Relaxed surfaces of MnAl3Ni4 (Im-3m)

Miller indices refer to the conventional cell with roughly a = 5.7 Å. A slab's termination, or an adsorbate's site, needn't be the most stable one. Unless it was free, the lattice is the bulk crystal's, which may come from another functional.

A (110) slab (24 Al, 8 Mn and 32 Ni atoms), relaxed in RPBE with the first 32 atoms held:
64
Lattice="8.2646 0 0 0 11.6879 0 0 0 20.4784" pbc="T T F"
Al 2.088 2.924 5.848
Al 6.176 2.924 5.848
Al 2.044 5.842 5.848
Al 6.22 5.842 5.848
Al 2.088 8.768 5.848
Al 6.176 8.768 5.848
Al 2.044 11.686 5.848
Al 6.22 11.686 5.848
Ni 4.132 1.424 5.979
Ni 0 1.498 5.979
Ni 0 4.354 5.992
Ni 4.132 4.412 5.992
Ni 0 7.342 5.979
Ni 4.132 7.268 5.979
Ni 0 10.198 5.992
Ni 4.132 10.256 5.992
Mn 0 0 7.956
Al 4.132 0 7.956
Ni 2.066 1.461 7.956
Ni 6.198 1.461 7.956
Al 0 2.922 7.956
Mn 4.132 2.922 7.956
Ni 2.066 4.383 7.956
Ni 6.198 4.383 7.956
Mn 0 5.844 7.956
Al 4.132 5.844 7.956
Ni 2.066 7.305 7.956
Ni 6.198 7.305 7.956
Al 0 8.766 7.956
Mn 4.132 8.766 7.956
Ni 2.066 10.227 7.956
Ni 6.198 10.227 7.956
Ni 4.132 1.425 10.014
Ni 0 1.497 10.014
Al 2.1 2.924 9.988
Al 6.165 2.924 9.988
Ni 0 4.341 10.006
Ni 4.132 4.425 10.006
Al 2.032 5.841 9.988
Al 6.232 5.841 9.988
Ni 0 7.341 10.014
Ni 4.132 7.268 10.014
Al 2.1 8.768 9.988
Al 6.165 8.768 9.988
Ni 0 10.185 10.006
Ni 4.132 10.269 10.006
Al 2.032 11.685 9.988
Al 6.232 11.685 9.988
Ni 2.066 1.461 11.929
Ni 6.198 1.461 11.929
Ni 2.066 4.383 11.93
Ni 6.198 4.383 11.93
Ni 2.066 7.305 11.929
Ni 6.198 7.305 11.929
Ni 2.066 10.227 11.93
Ni 6.198 10.227 11.93
Al 4.132 2.932 12.145
Al 0 5.834 12.145
Al 4.132 8.776 12.145
Al 0 11.678 12.145
Mn 0 2.926 12.209
Mn 4.132 5.84 12.209
Mn 0 8.77 12.209
Mn 4.132 11.684 12.209

A (110) slab (24 Al, 8 Mn and 32 Ni atoms), relaxed in RPBE with the first 32 atoms held:
64
Lattice="8.2646 0 0 0 11.6879 0 0 0 20.4784" pbc="T T F"
Mn 0 2.925 5.763
Al 4.132 2.931 5.81
Al 0 5.835 5.81
Mn 4.132 5.841 5.763
Mn 0 8.769 5.763
Al 4.132 8.775 5.81
Al 0 11.679 5.81
Mn 4.132 11.685 5.763
Ni 2.066 1.461 6.018
Ni 6.198 1.461 6.018
Ni 2.066 4.383 6.019
Ni 6.198 4.383 6.019
Ni 2.066 7.305 6.018
Ni 6.198 7.305 6.018
Ni 2.066 10.227 6.019
Ni 6.198 10.227 6.019
Al 2.066 0 7.956
Al 6.198 0 7.956
Ni 0 1.461 7.956
Ni 4.132 1.461 7.956
Al 2.066 2.922 7.956
Al 6.198 2.922 7.956
Ni 0 4.383 7.956
Ni 4.132 4.383 7.956
Al 2.066 5.844 7.956
Al 6.198 5.844 7.956
Ni 0 7.305 7.956
Ni 4.132 7.305 7.956
Al 2.066 8.766 7.956
Al 6.198 8.766 7.956
Ni 0 10.227 7.956
Ni 4.132 10.227 7.956
Mn 0 0.002 10.027
Al 4.132 0.001 10
Ni 2.066 1.461 9.98
Ni 6.198 1.461 9.98
Al 0 2.921 10
Mn 4.132 2.92 10.027
Ni 2.066 4.383 9.975
Ni 6.198 4.383 9.975
Mn 0 5.846 10.027
Al 4.132 5.845 10
Ni 2.066 7.305 9.98
Ni 6.198 7.305 9.98
Al 0 8.765 10
Mn 4.132 8.764 10.027
Ni 2.066 10.227 9.975
Ni 6.198 10.227 9.975
Ni 4.132 1.415 11.987
Ni 0 1.507 11.987
Ni 0 4.344 11.973
Ni 4.132 4.422 11.973
Ni 4.132 7.258 11.987
Ni 0 7.351 11.987
Ni 0 10.188 11.973
Ni 4.132 10.265 11.973
Al 2.091 2.925 12.1
Al 6.173 2.925 12.1
Al 2.041 5.841 12.1
Al 6.223 5.841 12.1
Al 2.091 8.769 12.1
Al 6.173 8.769 12.1
Al 2.041 11.685 12.1
Al 6.223 11.685 12.1

A (110) slab with H added as an adsorbate (24 Al, 1 H, 8 Mn and 32 Ni atoms, net moment 0.1 μB), relaxed in RPBE with the first 32 atoms held:
65
Lattice="8.2646 0 0 0 11.6879 0 0 0 20.4784" pbc="T T F"
Al 2.088 2.924 5.848
Al 6.176 2.924 5.848
Al 2.044 5.842 5.848
Al 6.22 5.842 5.848
Al 2.088 8.768 5.848
Al 6.176 8.768 5.848
Al 2.044 11.686 5.848
Al 6.22 11.686 5.848
Ni 4.132 1.424 5.979
Ni 0 1.498 5.979
Ni 0 4.354 5.992
Ni 4.132 4.412 5.992
Ni 0 7.342 5.979
Ni 4.132 7.268 5.979
Ni 0 10.198 5.992
Ni 4.132 10.256 5.992
Mn 0 0 7.956
Al 4.132 0 7.956
Ni 2.066 1.461 7.956
Ni 6.198 1.461 7.956
Al 0 2.922 7.956
Mn 4.132 2.922 7.956
Ni 2.066 4.383 7.956
Ni 6.198 4.383 7.956
Mn 0 5.844 7.956
Al 4.132 5.844 7.956
Ni 2.066 7.305 7.956
Ni 6.198 7.305 7.956
Al 0 8.766 7.956
Mn 4.132 8.766 7.956
Ni 2.066 10.227 7.956
Ni 6.198 10.227 7.956
Ni 4.141 1.425 10.012
Ni 0.004 1.492 10.007
Al 2.103 2.918 9.976
Al 6.169 2.933 10.017
Ni 8.253 4.349 10.028
Ni 4.135 4.425 10.004
Al 2.044 5.842 9.997
Al 6.232 5.844 9.951
Ni 4.136 7.267 10.013
Ni 8.258 7.336 10.031
Al 2.105 8.776 9.974
Al 6.168 8.758 10.017
Ni 0 10.187 10
Ni 4.141 10.269 10.003
Al 2.036 11.684 9.99
Al 6.238 11.686 9.982
Ni 6.202 1.436 11.936
Ni 2.071 1.468 11.927
Ni 2.077 4.34 11.926
Ni 2.075 7.354 11.925
Ni 2.072 10.216 11.928
Ni 6.2 10.251 11.936
Ni 6.223 4.485 11.969
Ni 6.224 7.21 11.972
Al 4.156 2.928 12.128
Al 0.091 5.838 12.121
Al 4.157 8.777 12.132
Al 0.015 11.676 12.14
Mn 8.254 2.908 12.199
Mn 4.076 5.842 12.219
Mn 8.254 8.787 12.203
Mn 4.127 11.684 12.207
H 5.871 5.839 12.953

A (110) slab with H added as an adsorbate (24 Al, 1 H, 8 Mn and 32 Ni atoms, net moment 0.1 μB), relaxed in RPBE with the first 32 atoms held:
65
Lattice="8.2646 0 0 0 11.6879 0 0 0 20.4784" pbc="T T F"
Mn 0 2.925 5.763
Al 4.132 2.931 5.81
Al 0 5.835 5.81
Mn 4.132 5.841 5.763
Mn 0 8.769 5.763
Al 4.132 8.775 5.81
Al 0 11.679 5.81
Mn 4.132 11.685 5.763
Ni 2.066 1.461 6.018
Ni 6.198 1.461 6.018
Ni 2.066 4.383 6.019
Ni 6.198 4.383 6.019
Ni 2.066 7.305 6.018
Ni 6.198 7.305 6.018
Ni 2.066 10.227 6.019
Ni 6.198 10.227 6.019
Al 2.066 0 7.956
Al 6.198 0 7.956
Ni 0 1.461 7.956
Ni 4.132 1.461 7.956
Al 2.066 2.922 7.956
Al 6.198 2.922 7.956
Ni 0 4.383 7.956
Ni 4.132 4.383 7.956
Al 2.066 5.844 7.956
Al 6.198 5.844 7.956
Ni 0 7.305 7.956
Ni 4.132 7.305 7.956
Al 2.066 8.766 7.956
Al 6.198 8.766 7.956
Ni 0 10.227 7.956
Ni 4.132 10.227 7.956
Mn 0.003 0.003 10.023
Al 4.134 0.001 10
Ni 2.072 1.458 9.983
Ni 6.197 1.456 9.983
Al 0.003 2.911 9.992
Mn 4.135 2.927 10.044
Ni 2.075 4.383 9.987
Ni 6.198 4.384 9.983
Mn 0.003 5.847 10.019
Al 4.135 5.842 9.97
Ni 2.078 7.305 9.994
Ni 6.196 7.304 9.989
Al 0.003 8.773 9.992
Mn 4.135 8.757 10.042
Ni 2.071 10.229 9.977
Ni 6.198 10.231 9.977
Ni 4.135 1.408 11.99
Ni 0.004 1.501 11.985
Ni 8.26 4.309 11.967
Ni 4.126 4.489 12.011
Ni 4.126 7.188 12.017
Ni 8.262 7.385 11.983
Ni 0.004 10.193 11.969
Ni 4.136 10.273 11.973
Al 2.102 2.918 12.098
Al 6.166 2.913 12.091
Al 1.97 5.841 12.063
Al 6.296 5.841 12.06
Al 2.104 8.775 12.098
Al 6.165 8.779 12.092
Al 2.043 11.684 12.106
Al 6.228 11.685 12.107
H 4.508 5.837 12.974

A (110) slab with S added as an adsorbate (24 Al, 8 Mn, 32 Ni and 1 S atoms), relaxed in RPBE with the first 32 atoms held:
65
Lattice="8.2646 0 0 0 11.6879 0 0 0 20.4784" pbc="T T F"
Al 2.088 2.924 5.848
Al 6.176 2.924 5.848
Al 2.044 5.842 5.848
Al 6.22 5.842 5.848
Al 2.088 8.768 5.848
Al 6.176 8.768 5.848
Al 2.044 11.686 5.848
Al 6.22 11.686 5.848
Ni 4.132 1.424 5.979
Ni 0 1.498 5.979
Ni 0 4.354 5.992
Ni 4.132 4.412 5.992
Ni 0 7.342 5.979
Ni 4.132 7.268 5.979
Ni 0 10.198 5.992
Ni 4.132 10.256 5.992
Mn 0 0 7.956
Al 4.132 0 7.956
Ni 2.066 1.461 7.956
Ni 6.198 1.461 7.956
Al 0 2.922 7.956
Mn 4.132 2.922 7.956
Ni 2.066 4.383 7.956
Ni 6.198 4.383 7.956
Mn 0 5.844 7.956
Al 4.132 5.844 7.956
Ni 2.066 7.305 7.956
Ni 6.198 7.305 7.956
Al 0 8.766 7.956
Mn 4.132 8.766 7.956
Ni 2.066 10.227 7.956
Ni 6.198 10.227 7.956
Ni 4.128 1.411 10
Ni 8.248 1.494 10.003
Al 2.093 2.917 9.966
Al 6.154 2.928 9.994
Ni 4.113 4.433 10.017
Ni 8.262 4.369 10.044
Al 2.029 5.844 10.043
Al 6.206 5.842 9.97
Ni 4.117 7.261 10.027
Ni 8.258 7.318 10.047
Al 2.093 8.772 9.968
Al 6.153 8.765 9.993
Ni 8.246 10.189 9.997
Ni 4.126 10.281 9.993
Al 2.019 11.686 9.974
Al 6.226 11.686 9.959
Ni 6.163 1.411 11.919
Ni 2.028 1.454 11.915
Ni 6.149 4.422 11.923
Ni 6.153 7.27 11.923
Ni 2.031 10.235 11.912
Ni 6.161 10.274 11.917
Ni 2.045 4.199 12.011
Ni 2.039 7.489 12.02
Al 4.145 2.89 12.115
Al 4.141 8.812 12.117
Al 8.244 11.676 12.141
Mn 8.18 2.878 12.197
Al 8.207 5.837 12.168
Mn 8.186 8.816 12.191
Mn 4.082 11.684 12.206
Mn 4.042 5.845 12.279
S 1.904 5.844 13.562

A (110) slab with S added as an adsorbate (24 Al, 8 Mn, 32 Ni and 1 S atoms, net moment 0.1 μB), relaxed in RPBE with the first 32 atoms held:
65
Lattice="8.2646 0 0 0 11.6879 0 0 0 20.4784" pbc="T T F"
Mn 0 2.925 5.763
Al 4.132 2.931 5.81
Al 0 5.835 5.81
Mn 4.132 5.841 5.763
Mn 0 8.769 5.763
Al 4.132 8.775 5.81
Al 0 11.679 5.81
Mn 4.132 11.685 5.763
Ni 2.066 1.461 6.018
Ni 6.198 1.461 6.018
Ni 2.066 4.383 6.019
Ni 6.198 4.383 6.019
Ni 2.066 7.305 6.018
Ni 6.198 7.305 6.018
Ni 2.066 10.227 6.019
Ni 6.198 10.227 6.019
Al 2.066 0 7.956
Al 6.198 0 7.956
Ni 0 1.461 7.956
Ni 4.132 1.461 7.956
Al 2.066 2.922 7.956
Al 6.198 2.922 7.956
Ni 0 4.383 7.956
Ni 4.132 4.383 7.956
Al 2.066 5.844 7.956
Al 6.198 5.844 7.956
Ni 0 7.305 7.956
Ni 4.132 7.305 7.956
Al 2.066 8.766 7.956
Al 6.198 8.766 7.956
Ni 0 10.227 7.956
Ni 4.132 10.227 7.956
Mn 0 0.002 10.006
Ni 2.063 1.451 9.968
Ni 6.202 1.451 9.968
Al 0 2.923 10.002
Mn 4.133 2.897 9.997
Ni 2.073 4.396 10.01
Ni 6.192 4.396 10.01
Mn 0 5.847 10.025
Al 4.133 5.844 10.041
Ni 2.073 7.291 10.013
Ni 6.192 7.292 10.013
Al 0 8.763 10.001
Mn 4.133 8.782 10
Ni 2.062 10.236 9.965
Ni 6.203 10.236 9.965
Al 4.133 11.686 9.983
Ni 4.133 1.385 11.969
Ni 0 1.472 11.976
Ni 4.133 4.192 11.998
Ni 0 4.371 11.976
Ni 0 7.326 11.992
Ni 4.133 7.476 12.019
Ni 0 10.218 11.96
Ni 4.133 10.293 11.954
Al 2.053 2.878 12.086
Al 6.212 2.878 12.086
Al 2.059 8.812 12.088
Al 6.207 8.812 12.088
Al 2.047 11.682 12.109
Al 6.218 11.682 12.109
Al 2.069 5.843 12.151
Al 6.196 5.843 12.151
S 4.131 5.828 13.574

A (110) slab with S added as an adsorbate (24 Al, 8 Mn, 32 Ni and 1 S atoms, net moment 0.5 μB), relaxed in RPBE with the first 32 atoms held:
65
Lattice="8.2646 0 0 0 11.6879 0 0 0 20.4784" pbc="T T F"
Al 2.088 2.924 5.848
Al 6.176 2.924 5.848
Al 2.044 5.842 5.848
Al 6.22 5.842 5.848
Al 2.088 8.768 5.848
Al 6.176 8.768 5.848
Al 2.044 11.686 5.848
Al 6.22 11.686 5.848
Ni 4.132 1.424 5.979
Ni 0 1.498 5.979
Ni 0 4.354 5.992
Ni 4.132 4.412 5.992
Ni 0 7.342 5.979
Ni 4.132 7.268 5.979
Ni 0 10.198 5.992
Ni 4.132 10.256 5.992
Mn 0 0 7.956
Al 4.132 0 7.956
Ni 2.066 1.461 7.956
Ni 6.198 1.461 7.956
Al 0 2.922 7.956
Mn 4.132 2.922 7.956
Ni 2.066 4.383 7.956
Ni 6.198 4.383 7.956
Mn 0 5.844 7.956
Al 4.132 5.844 7.956
Ni 2.066 7.305 7.956
Ni 6.198 7.305 7.956
Al 0 8.766 7.956
Mn 4.132 8.766 7.956
Ni 2.066 10.227 7.956
Ni 6.198 10.227 7.956
Al 2.045 0.009 9.965
Al 6.249 0.012 9.972
Ni 4.144 1.426 10.008
Ni 0.014 1.505 10.006
Al 2.114 2.927 9.983
Al 6.169 2.922 9.97
Ni 0.006 4.334 10.005
Ni 4.141 4.428 10.012
Al 2.045 5.841 9.969
Al 6.225 5.846 10.001
Ni 8.237 7.335 10.046
Al 2.104 8.764 10.006
Al 6.174 8.763 10.004
Ni 0.019 10.198 9.999
Ni 4.159 10.262 10.035
Ni 4.135 7.271 10.051
Ni 2.094 1.458 11.92
Ni 6.231 1.478 11.925
Ni 6.233 4.34 11.907
Ni 2.111 4.394 11.916
Ni 2.08 7.249 11.918
Ni 2.091 10.298 11.92
Ni 6.241 10.291 11.903
Ni 6.328 7.303 12.001
Al 0.027 0.022 12.144
Al 4.152 2.928 12.137
Al 0.047 5.797 12.122
Mn 4.167 0.033 12.212
Mn 0.046 2.923 12.209
Mn 0.073 8.807 12.184
Al 4.107 8.854 12.179
Mn 4.179 5.797 12.251
S 4.922 7.383 13.763
